Relaxed structures from a DFT study of these cases:
- an O vacancy with added S near the interface of amorphous Al2O3 on amorphous InGa3Zn2O8
- an O vacancy near the interface of amorphous Al2O3 on amorphous InGa3Zn2O8

They can include metastable forms and reference structures, such as a clean host or a free molecule. Learned potentials proposed many of the starting structures, and made any amorphous part.

A periodic cell (Al52Ga30In10O157SZn20), relaxed in r2SCAN:
270
Lattice="11 0 0 0 11 0 0 0 25.3497" pbc="T T T"
Ga 8.364 3.904 0.246
O 7.87 9.381 0.213
O 0.275 9.9 0.27
In 2.507 3.902 0.441
Zn 7.573 0.338 0.725
Zn 3.61 0.676 0.689
O 5.617 7.183 0.731
Ga 9.58 9.085 0.923
Ga 5.54 5.23 0.969
Ga 3.414 7.331 1.012
O 5.791 3.194 1.214
O 3.68 5.464 1.161
O 8.94 5.458 1.179
O 1.499 7.724 1.197
In 10.972 6.187 1.266
O 8.966 2.818 1.631
O 2.988 2.288 1.669
Zn 10.91 2.857 1.706
O 3.277 10.081 1.694
O 0.344 0.976 1.768
Zn 1.421 9.715 1.897
O 8.967 10.554 2.128
O 6.263 0.357 2.177
O 0.784 4.448 2.314
O 9.843 7.793 2.317
Ga 6.023 2.096 2.628
O 5.998 5.504 2.806
Zn 8.287 6.386 2.802
O 3.908 7.806 2.773
O 7.246 7.992 3.098
Ga 10.257 0.376 3.168
Zn 8.683 3.663 3.306
Ga 5.605 7.287 3.317
Ga 2.81 2.021 3.45
Ga 3.822 9.847 3.418
In 7.268 10.007 3.463
O 0.35 9.826 3.582
O 0.919 6.707 3.835
O 4.628 2.548 3.863
Zn 4.757 4.581 3.911
O 7.25 2.457 3.96
Ga 10.685 8.068 3.951
O 2.847 0.341 4.086
Ga 1.239 4.807 4.07
O 9.969 1.875 4.268
O 8.693 5.224 4.348
Zn 2.759 7.131 4.324
O 5.391 9.75 4.354
O 1.727 2.941 4.567
O 3.078 5.207 4.67
O 8.649 10.694 4.904
O 2.912 8.92 5
O 5.123 7.216 5.139
Zn 1.582 10.378 5.097
Ga 8.273 1.522 5.229
Ga 5.465 2.45 5.566
O 5.878 4.262 5.636
O 9.965 7.972 5.603
Zn 10.668 2.897 5.845
O 0.473 4.69 5.804
Ga 4.59 8.857 5.932
O 6.615 1.132 6.116
In 7.783 4.968 6.269
Zn 4.752 5.861 6.386
O 8.729 2.84 6.535
In 2.396 3.853 6.518
Zn 10.674 6.309 6.581
O 0.453 10.301 6.594
O 4.009 2.442 6.716
In 9.076 9.578 6.668
O 4.473 10.466 6.918
O 7.026 9.166 7.101
O 1.342 7.036 7.317
O 0.901 2.438 7.404
Ga 6.241 10.799 7.399
O 9.169 5.699 7.567
O 6.268 6.032 7.635
Ga 0.83 8.718 7.617
Zn 1.409 0.544 7.75
O 3.595 5.093 7.724
O 4.143 8.044 7.725
O 8.78 0.217 8.134
O 10.111 8.742 8.333
Ga 4.388 1.93 8.432
In 7.984 2.211 8.53
Ga 3.775 9.802 8.581
O 6.073 1.189 8.695
Zn 2.808 6.704 8.659
In 6.125 7.848 8.685
O 1.94 9.594 8.742
O 3.097 0.748 8.857
Ga 5.376 4.851 8.915
O 7.055 4.011 9.029
Ga 0.269 2.735 9.15
Zn 8.748 5.053 9.339
O 5.446 9.729 9.443
O 0.212 0.889 9.647
O 9.584 3.209 9.613
O 4.408 3.325 9.623
Ga 9.544 0.016 9.843
O 1.466 3.968 9.778
Ga 9.523 7.941 9.825
O 4.764 6.312 9.944
O 7.725 7.644 9.97
Zn 1.864 0.085 10.328
Zn 6.293 0.164 10.482
O 9.913 6.274 10.476
O 1.872 6.96 10.472
O 8.165 1.043 10.619
Ga 2.962 3.368 10.736
O 9.897 9.502 10.907
In 0.662 5.375 11.217
O 2.887 9.764 11.193
O 2.433 1.75 11.458
Zn 7.878 6.639 11.615
Ga 4.384 6.165 11.75
Ga 2.155 8.231 11.768
In 9.079 2.633 11.884
O 8.223 4.595 12.022
O 3.104 4.751 11.973
O 5.415 0.343 12.135
O 10.97 3.519 12.217
O 6.083 6.197 12.444
Zn 3.647 10.958 12.511
O 10.38 0.94 12.762
Ga 1.089 1.564 12.754
S 5.487 3.178 12.81
O 3.561 7.492 12.807
Ga 9.974 9.256 12.762
O 8.477 8.046 12.924
O 0.667 8.389 12.983
Al 6.931 4.819 13.144
O 0.664 5.731 13.301
O 2 0.07 13.501
Ga 6.378 1.161 13.488
O 8.118 1.811 13.646
Zn 3.467 3.675 13.647
Al 0.288 4.139 13.949
O 1.604 2.842 13.983
Ga 7.286 8.599 14.21
O 6.758 10.343 14.194
Al 0.727 7.148 14.291
O 9.711 10.004 14.423
Ga 9.479 0.893 14.589
Al 3.814 7.531 14.616
O 9.713 4.319 14.744
O 7.396 5.582 14.706
O 4.24 5.751 14.955
O 5.797 7.703 15.055
O 3.428 9.302 15.056
Al 2.044 10.479 15.137
O 2.164 6.917 15.231
O 5.684 1.418 15.328
Al 9.071 5.878 15.332
O 10.249 7.258 15.278
O 3.364 3.457 15.632
O 10.624 2.012 15.742
Al 5.857 5.879 15.678
Al 6.611 0.001 15.831
Al 1.621 2.583 15.841
O 1.04 4.373 15.791
Al 2.68 5.241 15.86
O 8.128 8.483 15.946
O 2.331 0.968 16.048
Al 9.904 8.986 15.954
O 0.691 9.636 16.008
O 8.311 0.353 16.179
Al 4.883 2.742 16.217
Al 9.785 3.505 16.418
O 5.866 4.192 16.476
Al 4.087 9.317 16.716
O 5.738 9.797 16.701
Al 6.586 8.206 16.858
O 8.139 2.888 17.038
O 9.008 5.173 16.961
O 4.217 7.649 17.13
O 6.722 6.407 17.22
Al 7.357 4.472 17.387
O 2.712 5.362 17.623
O 2.944 10.19 17.608
Al 8.148 1.277 17.662
O 4.407 1.978 17.708
Al 1.193 9.637 17.746
O 1.669 2.604 17.786
Al 2.795 1.022 17.916
O 10.264 9.134 18.096
O 10.436 3.472 18.173
Al 2.987 7.02 18.202
O 1.499 7.978 18.229
O 6.649 0.625 18.324
Al 1.35 4.383 18.339
O 0.23 5.737 18.546
O 7.025 8.546 18.542
O 1.017 0.233 18.583
O 9.528 0.892 18.646
Al 0.089 1.847 18.601
Al 9.581 5.068 18.95
Al 7.378 6.83 18.98
Al 10.868 7.437 18.955
O 7.607 4.808 19.113
O 9.124 6.866 19.122
Al 5.229 1.568 19.243
Al 6.493 10.062 19.429
Al 9.582 10.257 19.381
O 3.498 0.918 19.682
O 4.84 9.355 19.675
O 3.55 6.831 19.839
O 6.077 2.918 20.146
O 1.989 4.282 20.088
O 6.062 6.454 20.123
O 0.634 1.909 20.288
O 8.086 10.138 20.264
Al 1.126 0.149 20.492
Al 6.246 4.71 20.548
O 5.832 0.476 20.629
O 2.222 9.731 20.598
O 9.913 4.689 20.671
O 0.327 7.477 20.672
Al 5.023 7.845 20.676
Al 3.89 10.46 20.7
O 10.587 10.302 20.788
Al 3.051 5.514 20.866
Al 1.433 3.062 21.277
O 4.475 4.602 21.404
Al 6.681 1.824 21.507
Al 0.16 5.828 21.555
Al 1.848 8.15 21.552
O 6.378 8.615 21.619
O 3.708 8.229 21.919
Al 7.729 9.6 21.92
O 8.361 2.358 21.981
O 7.292 4.887 22.044
O 1.913 6.255 21.983
Al 8.98 4.229 22.15
O 1.134 0.397 22.289
O 2.798 2.46 22.275
O 0.519 3.997 22.421
O 4.03 10.945 22.497
Al 10.747 10.182 22.61
Al 4.236 3.407 22.69
O 9.213 9.067 22.735
O 9.864 6.039 22.755
O 7.208 0.123 22.869
O 5.728 2.476 22.861
O 0.923 8.824 23.046
Al 2.596 0.833 23.067
O 5.093 6.391 23.425
Al 8.553 1.386 23.48
Al 6.667 5.769 23.459
Al 4.3 7.91 23.518
Al 5.481 10.807 23.549
Al 9.332 7.476 23.554
O 10.05 0.494 23.878
O 9.329 3.775 23.954
Al 0.093 3.977 24.095
O 7.665 7.115 24.053
O 5.469 9.146 24.165
O 4.113 3.502 24.445
O 2.163 0.566 24.715
O 2.96 8.008 24.651
Al 5.771 2.609 24.785
O 6.699 4.581 24.837
Al 1.13 8.381 24.792
O 5.181 0.878 24.912
O 7.597 1.93 24.881
O 0.968 5.183 25.011
O 10.345 7.697 24.992
O 0.562 2.604 25.102
Al 6.663 8.196 25.086
Al 0.452 0.758 25.244

A periodic cell (Al52Ga30In10O157SZn20, charge +3, net moment 1 μB), relaxed in HSE06:
270
Lattice="11 0 0 0 11 0 0 0 25.3497" pbc="T T T"
Ga 8.366 3.893 0.225
O 7.868 9.344 0.221
In 2.602 3.853 0.349
O 0.338 9.892 0.291
Zn 7.365 0.257 0.521
O 5.613 7.141 0.61
Zn 3.668 0.639 0.688
Ga 5.581 5.208 0.942
Ga 9.615 9.088 0.911
O 8.971 5.471 1.039
Ga 3.482 7.287 1.011
O 3.722 5.412 1.125
O 5.871 3.18 1.174
In 0.005 6.178 1.207
O 1.555 7.688 1.197
O 9.082 2.815 1.537
Zn 0.027 2.895 1.634
O 0.444 1.009 1.736
O 3.055 2.293 1.666
O 3.345 10.087 1.77
Zn 1.506 9.631 1.901
O 9.046 10.499 2.132
O 6.301 0.369 2.151
O 9.903 7.766 2.304
O 0.738 4.519 2.367
Ga 6.052 2.1 2.614
Zn 8.323 6.378 2.66
O 6.013 5.498 2.786
O 3.983 7.755 2.781
Ga 10.355 0.367 3.069
O 7.283 7.959 3.06
Zn 8.775 3.549 3.231
In 7.335 9.983 3.341
Ga 2.829 2.031 3.445
Ga 5.659 7.267 3.38
Ga 3.91 9.9 3.485
O 0.415 9.82 3.585
O 4.664 2.559 3.875
Zn 4.752 4.586 3.877
Ga 10.707 8.085 3.942
O 7.28 2.443 3.951
O 0.99 6.78 3.972
O 2.914 0.382 4.146
Ga 1.268 4.883 4.084
O 9.972 1.778 4.233
O 8.798 5.181 4.163
O 5.511 9.754 4.345
Zn 2.841 7.187 4.352
O 1.744 2.983 4.556
O 3.127 5.236 4.749
O 8.503 10.648 4.966
O 3.088 8.952 5.052
Zn 1.663 10.308 5.09
Ga 8.267 1.474 5.199
O 5.268 7.203 5.221
Ga 5.44 2.475 5.596
O 5.906 4.29 5.634
O 9.969 8.012 5.61
Zn 10.788 2.841 5.691
O 0.488 4.707 5.811
In 7.874 4.885 5.975
Ga 4.836 8.908 5.974
O 6.663 1.309 6.325
O 8.802 2.868 6.42
Zn 4.771 5.828 6.419
In 2.368 3.924 6.551
Zn 10.649 6.309 6.553
In 8.857 9.431 6.616
O 0.538 10.377 6.608
O 3.989 2.547 6.759
O 4.59 10.541 6.956
O 6.852 9.055 7.096
O 0.846 2.483 7.401
O 9.018 5.737 7.392
O 1.137 7.133 7.469
Ga 6.343 10.819 7.618
Zn 1.483 0.661 7.656
Ga 0.722 8.851 7.659
O 3.509 5.208 7.801
O 6.176 5.917 7.849
O 4.191 8.076 7.755
O 8.396 0.141 8.078
In 7.837 2.299 8.238
Ga 4.336 1.95 8.453
O 9.98 9.008 8.476
Ga 3.791 9.837 8.522
Zn 2.69 6.888 8.68
O 3.051 0.734 8.846
O 6.034 1.335 8.837
In 6.071 7.85 8.823
O 1.983 9.491 8.8
O 6.857 4.179 8.982
Ga 0.067 2.653 9.105
Ga 5.018 4.921 9.097
Zn 8.577 5.25 9.195
O 5.495 9.837 9.433
O 9.322 3.087 9.515
O 0.018 0.792 9.583
O 4.197 3.311 9.678
Ga 9.431 10.755 9.661
O 1.29 3.788 9.85
O 7.792 7.413 9.896
Ga 9.591 7.879 9.905
O 4.712 6.52 10.051
Zn 1.726 10.917 10.247
O 9.943 6.157 10.349
O 1.801 6.958 10.516
Zn 6.212 0.251 10.582
O 8.158 0.664 10.749
Ga 2.762 3.159 10.828
O 9.884 9.39 11.021
In 0.662 5.336 11.169
O 2.843 9.711 11.264
O 2.18 1.523 11.474
In 9.082 2.245 11.68
Zn 7.71 6.94 11.789
Ga 2.116 8.175 11.846
Ga 4.744 6.682 11.889
O 3.002 4.48 12.027
O 5.214 0.858 12.129
O 10.518 3.632 12.076
S 5.78 4.585 12.157
O 7.446 4.973 12.292
O 6.05 7.923 12.254
Zn 3.554 0 12.467
Ga 1.052 1.331 12.935
Ga 9.954 9.155 12.907
O 3.434 7.405 12.973
O 0.626 8.273 13.023
O 10.219 1.019 13.054
O 8.476 8.076 13.179
O 7.621 2.505 13.299
O 0.585 5.605 13.277
Ga 6.293 1.21 13.531
O 1.96 10.91 13.62
Al 0.083 4.008 13.748
Zn 3.757 4.274 13.696
Ga 6.782 8.702 13.775
Al 7.979 4.187 13.868
O 1.295 2.757 14.003
O 6.685 10.5 14.221
Al 0.676 7.006 14.279
O 9.552 3.979 14.603
O 9.867 9.954 14.578
Al 3.707 7.508 14.816
Ga 9.75 0.775 14.893
O 7.511 5.59 14.86
O 4.253 5.761 14.978
O 5.88 7.72 15.131
O 3.492 9.275 15.144
O 5.585 1.607 15.225
O 2.084 6.799 15.264
Al 2.145 10.448 15.296
O 10.361 7.263 15.379
O 3.272 3.526 15.483
Al 5.883 5.903 15.671
Al 1.531 2.546 15.834
Al 8.771 6.575 15.81
O 0.818 4.308 15.885
Al 2.483 5.175 15.918
Al 6.513 0.249 16.036
O 8.289 0.538 16.016
O 2.399 1.017 16.043
O 10.702 1.933 16.024
Al 10.095 8.945 16.085
O 0.797 9.639 16.137
Al 4.774 2.854 16.237
O 8.36 8.294 16.19
Al 9.998 3.698 16.418
O 5.883 4.217 16.443
O 5.799 9.799 16.692
Al 6.714 8.264 16.847
Al 4.158 9.279 16.823
O 8.301 3.042 16.879
O 9.145 5.285 16.956
O 4.117 7.565 17.043
O 6.828 6.41 17.178
Al 7.441 4.519 17.314
Al 8.24 1.459 17.538
O 2.662 5.292 17.639
O 2.982 10.224 17.59
O 4.317 2.102 17.709
O 6.597 0.987 17.828
O 1.665 2.608 17.794
Al 2.793 1.071 17.934
Al 1.271 9.627 17.865
O 10.326 9.136 18.145
O 10.468 3.524 18.242
Al 2.961 6.943 18.218
O 1.534 7.963 18.322
Al 1.316 4.344 18.433
O 1.031 0.243 18.595
O 9.512 0.908 18.581
Al 0.089 1.851 18.553
O 0.274 5.761 18.647
O 6.956 8.459 18.579
Al 9.61 5.091 18.975
Al 7.383 6.771 19.019
Al 10.877 7.448 19.041
Al 5.314 1.552 19.113
O 7.642 4.795 19.061
O 9.128 6.877 19.143
Al 9.602 10.296 19.364
O 3.555 0.886 19.635
O 4.719 9.213 19.626
O 3.573 6.715 19.829
Al 6.452 9.696 19.771
O 6.149 2.834 20.138
O 2.014 4.227 20.118
O 6.071 6.373 20.147
O 8.14 10.082 20.23
O 0.612 1.908 20.267
O 5.961 0.384 20.361
Al 1.094 0.165 20.495
Al 6.259 4.613 20.543
O 2.157 9.713 20.561
Al 3.824 10.396 20.605
O 9.925 4.718 20.689
Al 4.943 7.714 20.664
O 0.281 7.479 20.763
O 10.563 10.341 20.805
Al 3.065 5.439 20.897
Al 1.451 3.004 21.279
O 4.503 4.52 21.382
O 6.416 8.697 21.365
Al 6.775 1.653 21.477
Al 0.18 5.793 21.587
Al 1.823 8.139 21.574
O 8.431 2.34 21.927
O 3.683 8.224 21.898
Al 7.81 9.608 21.921
O 7.322 4.84 22.025
O 1.929 6.238 21.974
Al 8.993 4.186 22.099
O 1.152 0.4 22.28
O 2.82 2.411 22.26
O 0.557 3.973 22.4
O 4.064 10.928 22.386
Al 4.297 3.293 22.622
Al 10.766 10.197 22.623
O 7.142 0.095 22.708
O 5.765 2.349 22.801
O 9.25 9.052 22.763
O 9.913 5.937 22.858
Al 2.637 0.785 23.027
O 0.953 8.843 23.065
O 5.143 6.431 23.239
Al 6.686 5.758 23.402
Al 5.501 10.804 23.446
Al 8.836 1.723 23.55
Al 4.3 7.901 23.493
Al 9.381 7.44 23.557
O 10.13 0.538 23.901
O 9.392 3.562 23.912
O 7.684 7.12 23.967
O 5.522 9.127 24.044
Al 0.154 3.967 24.067
O 4.193 3.439 24.381
O 2.253 0.517 24.688
Al 5.828 2.564 24.724
O 3.004 8 24.663
O 7.622 1.932 24.829
O 6.733 4.583 24.784
Al 1.178 8.39 24.8
O 5.273 0.801 24.898
O 1.021 5.144 25.013
O 10.384 7.708 24.992
Al 6.678 8.173 25.011
O 0.692 2.597 25.057
Al 0.548 0.741 25.232

A periodic cell (Al52Ga30In10O157SZn20, charge +3, net moment 1 μB), relaxed in HSE06:
270
Lattice="11 0 0 0 11 0 0 0 25.3497" pbc="T T T"
Ga 8.284 3.943 0.22
O 7.856 9.381 0.199
In 2.546 3.854 0.297
O 0.281 9.916 0.292
O 5.506 7.123 0.381
Zn 7.474 0.316 0.619
Zn 3.626 0.672 0.679
Ga 5.52 5.23 0.888
Ga 9.573 9.119 0.916
O 8.87 5.532 1.041
Ga 3.402 7.278 0.969
O 5.861 3.24 1.146
O 3.659 5.413 1.087
In 10.928 6.207 1.226
O 1.498 7.712 1.187
O 3.002 2.328 1.638
O 8.981 2.9 1.582
Zn 10.93 2.921 1.653
O 0.358 1.04 1.75
O 3.261 10.139 1.761
Zn 1.431 9.667 1.908
O 6.247 0.423 2.139
O 8.969 10.583 2.104
O 9.831 7.817 2.316
O 0.6 4.551 2.397
Ga 6.022 2.16 2.594
O 5.957 5.571 2.716
Zn 8.236 6.443 2.677
O 3.931 7.783 2.697
O 7.174 8.056 2.913
Ga 10.263 0.432 3.107
Zn 8.675 3.704 3.26
Ga 5.591 7.328 3.331
Ga 2.782 2.095 3.42
In 7.258 10.049 3.361
Ga 3.842 9.995 3.461
O 0.326 9.87 3.583
O 4.615 2.615 3.824
Zn 4.714 4.652 3.848
O 7.235 2.514 3.932
O 0.907 6.813 3.943
Ga 10.639 8.127 3.956
O 2.849 0.453 4.143
Ga 1.203 4.912 4.083
O 8.638 5.307 4.247
Zn 2.767 7.224 4.239
O 9.942 1.861 4.281
O 5.426 9.819 4.337
O 1.722 3.039 4.551
O 3.067 5.299 4.685
O 8.497 10.729 4.911
O 2.981 8.992 4.96
O 5.2 7.274 5.145
Zn 1.582 10.378 5.063
Ga 8.222 1.567 5.198
Ga 5.38 2.524 5.551
O 5.8 4.335 5.593
O 9.919 8.067 5.627
Zn 10.64 2.958 5.802
O 0.447 4.747 5.816
Ga 4.67 8.932 5.915
In 7.702 5.046 6.1
O 6.585 1.309 6.21
Zn 4.688 5.939 6.39
O 8.686 2.941 6.471
In 2.362 3.933 6.491
Zn 10.591 6.343 6.561
In 8.893 9.573 6.606
O 0.513 10.403 6.624
O 3.95 2.523 6.739
O 4.499 10.539 6.931
O 6.887 9.172 7.087
Ga 6.271 10.891 7.439
O 0.829 2.555 7.46
O 9.023 5.739 7.464
O 1.097 7.144 7.467
Zn 1.45 0.704 7.655
O 6.181 6.009 7.683
O 4.104 8.084 7.654
Ga 0.72 8.866 7.666
O 3.489 5.188 7.758
O 8.501 0.262 8.017
In 7.818 2.341 8.347
Ga 4.306 1.947 8.446
O 9.968 9.049 8.473
Ga 3.75 9.82 8.521
Zn 2.672 6.83 8.636
In 6.039 7.868 8.673
O 3.008 0.744 8.842
O 5.997 1.248 8.771
O 1.96 9.472 8.834
Ga 5.167 4.901 8.946
Ga 0.079 2.634 9.161
O 6.868 4.038 9.204
Zn 8.346 5.349 9.21
O 5.361 9.729 9.491
O 0.061 0.774 9.597
O 4.166 3.336 9.63
Ga 9.46 10.756 9.604
O 9.365 2.99 9.653
O 7.748 7.476 9.826
Ga 9.559 7.908 9.877
O 4.74 6.473 9.951
O 1.156 3.719 10.177
Zn 1.736 10.939 10.261
O 9.811 6.191 10.405
Zn 6.193 0.144 10.528
O 1.747 6.908 10.479
O 8.145 0.542 10.726
Ga 2.818 3.17 10.877
O 9.963 9.383 11.004
In 0.503 5.404 11.207
O 2.789 9.718 11.288
O 2.252 1.522 11.547
In 9.047 2.155 11.652
Zn 7.663 7.051 11.716
Ga 4.687 6.668 11.777
Ga 2.068 8.162 11.771
O 3.237 4.491 12.019
O 5.237 0.828 12.092
S 5.815 4.615 12.118
O 7.34 5.051 12.21
O 5.98 7.903 12.268
O 9.842 3.944 12.437
Zn 3.612 10.942 12.477
O 3.37 7.365 12.865
Ga 9.986 9.132 12.874
Ga 1.159 1.247 13.016
O 0.616 8.155 12.996
O 10.295 1.097 13.07
O 8.458 8.149 13.104
O 7.59 2.532 13.19
O 0.674 5.456 13.304
Ga 6.287 1.254 13.503
Al 8.338 4.162 13.622
Ga 6.782 8.743 13.733
O 2.062 10.846 13.71
Zn 3.503 4.337 13.795
Al 0.014 3.949 13.91
O 1.3 2.746 14.027
O 6.675 10.533 14.19
Al 0.771 6.911 14.255
O 4.64 5.781 14.543
O 9.969 9.955 14.54
O 7.782 5.569 14.694
Al 3.798 7.379 14.657
O 9.551 3.676 14.821
Ga 9.786 0.773 14.916
O 6.08 7.725 15.135
O 3.557 9.101 15.12
O 5.571 1.623 15.211
O 2.234 6.584 15.19
O 10.471 7.175 15.374
Al 2.283 10.375 15.405
Al 6.13 5.874 15.471
O 3.27 3.64 15.578
Al 1.534 2.487 15.901
O 0.753 4.238 15.931
Al 8.849 6.522 15.879
Al 6.499 0.236 16
O 8.292 0.539 15.982
O 2.491 1.02 16.045
Al 10.209 8.893 16.013
Al 2.3 5.098 16.124
O 10.777 1.804 16.166
Al 4.815 2.893 16.249
O 8.521 8.289 16.217
O 0.872 9.563 16.157
O 5.968 4.239 16.365
Al 9.982 3.581 16.558
O 5.84 9.748 16.646
Al 6.843 8.259 16.8
Al 4.238 9.113 16.802
O 9.208 5.198 17.002
O 8.317 2.961 17.081
O 7.027 6.38 17.053
O 4.214 7.417 17.099
Al 7.475 4.475 17.332
O 3.033 10.146 17.449
Al 8.239 1.34 17.579
O 4.362 2.127 17.726
O 6.587 0.892 17.811
O 1.716 2.585 17.824
O 2.658 5.239 17.786
Al 2.863 1.025 17.936
Al 1.333 9.546 17.907
O 10.445 9.07 18.22
O 10.514 3.455 18.334
Al 3.08 6.889 18.333
O 1.625 7.875 18.335
Al 0.121 1.76 18.518
O 6.984 8.423 18.544
O 1.123 0.206 18.571
O 9.55 0.791 18.574
Al 1.311 4.269 18.583
O 0.284 5.705 18.676
Al 9.617 5.064 19.007
Al 7.416 6.752 19.005
Al 5.347 1.477 19.113
O 7.644 4.793 19.07
O 9.159 6.853 19.143
Al 10.928 7.399 19.055
Al 9.628 10.197 19.381
O 3.648 0.736 19.595
O 4.75 9.106 19.687
Al 6.461 9.623 19.786
O 3.593 6.685 19.981
O 6.152 2.814 20.118
O 6.096 6.356 20.117
O 0.638 1.867 20.248
O 1.993 4.202 20.241
O 8.167 9.976 20.225
O 6.076 0.358 20.356
Al 1.093 0.134 20.487
Al 6.269 4.596 20.516
O 2.095 9.658 20.493
O 9.92 4.711 20.725
Al 3.79 10.232 20.657
O 0.299 7.427 20.783
O 10.556 10.342 20.83
Al 5.007 7.618 20.882
Al 3.063 5.404 21.012
Al 1.398 2.944 21.345
Al 6.798 1.655 21.441
O 4.519 4.47 21.403
O 6.447 8.696 21.422
Al 0.183 5.767 21.637
Al 1.8 8.125 21.599
O 8.426 2.357 21.918
O 3.624 8.406 21.922
Al 7.833 9.621 21.936
O 7.303 4.845 22.011
Al 8.965 4.187 22.122
O 1.933 6.234 22.072
O 1.166 0.377 22.269
O 2.798 2.38 22.28
O 0.519 3.944 22.448
O 4.075 10.953 22.379
Al 4.296 3.223 22.6
Al 10.757 10.208 22.637
O 7.216 0.13 22.741
O 5.759 2.282 22.79
O 5.169 6.652 22.82
O 9.259 9.057 22.784
O 9.902 5.933 22.893
Al 2.636 0.758 23.043
O 0.924 8.849 23.074
Al 6.621 5.831 23.317
Al 5.522 10.901 23.442
Al 8.756 1.681 23.535
Al 4.282 8.016 23.497
Al 9.354 7.444 23.566
O 10.108 0.561 23.892
O 9.321 3.577 23.933
O 7.639 7.156 23.933
Al 0.071 3.99 24.103
O 5.508 9.214 24.05
O 4.176 3.475 24.344
O 2.96 8.002 24.638
O 2.196 0.532 24.695
Al 5.796 2.583 24.724
O 6.647 4.64 24.705
O 7.584 1.946 24.848
Al 1.126 8.401 24.804
O 5.197 0.861 24.892
O 0.953 5.165 25.037
O 10.341 7.72 25.006
Al 6.663 8.232 24.986
O 0.634 2.623 25.082
Al 0.496 0.77 25.246
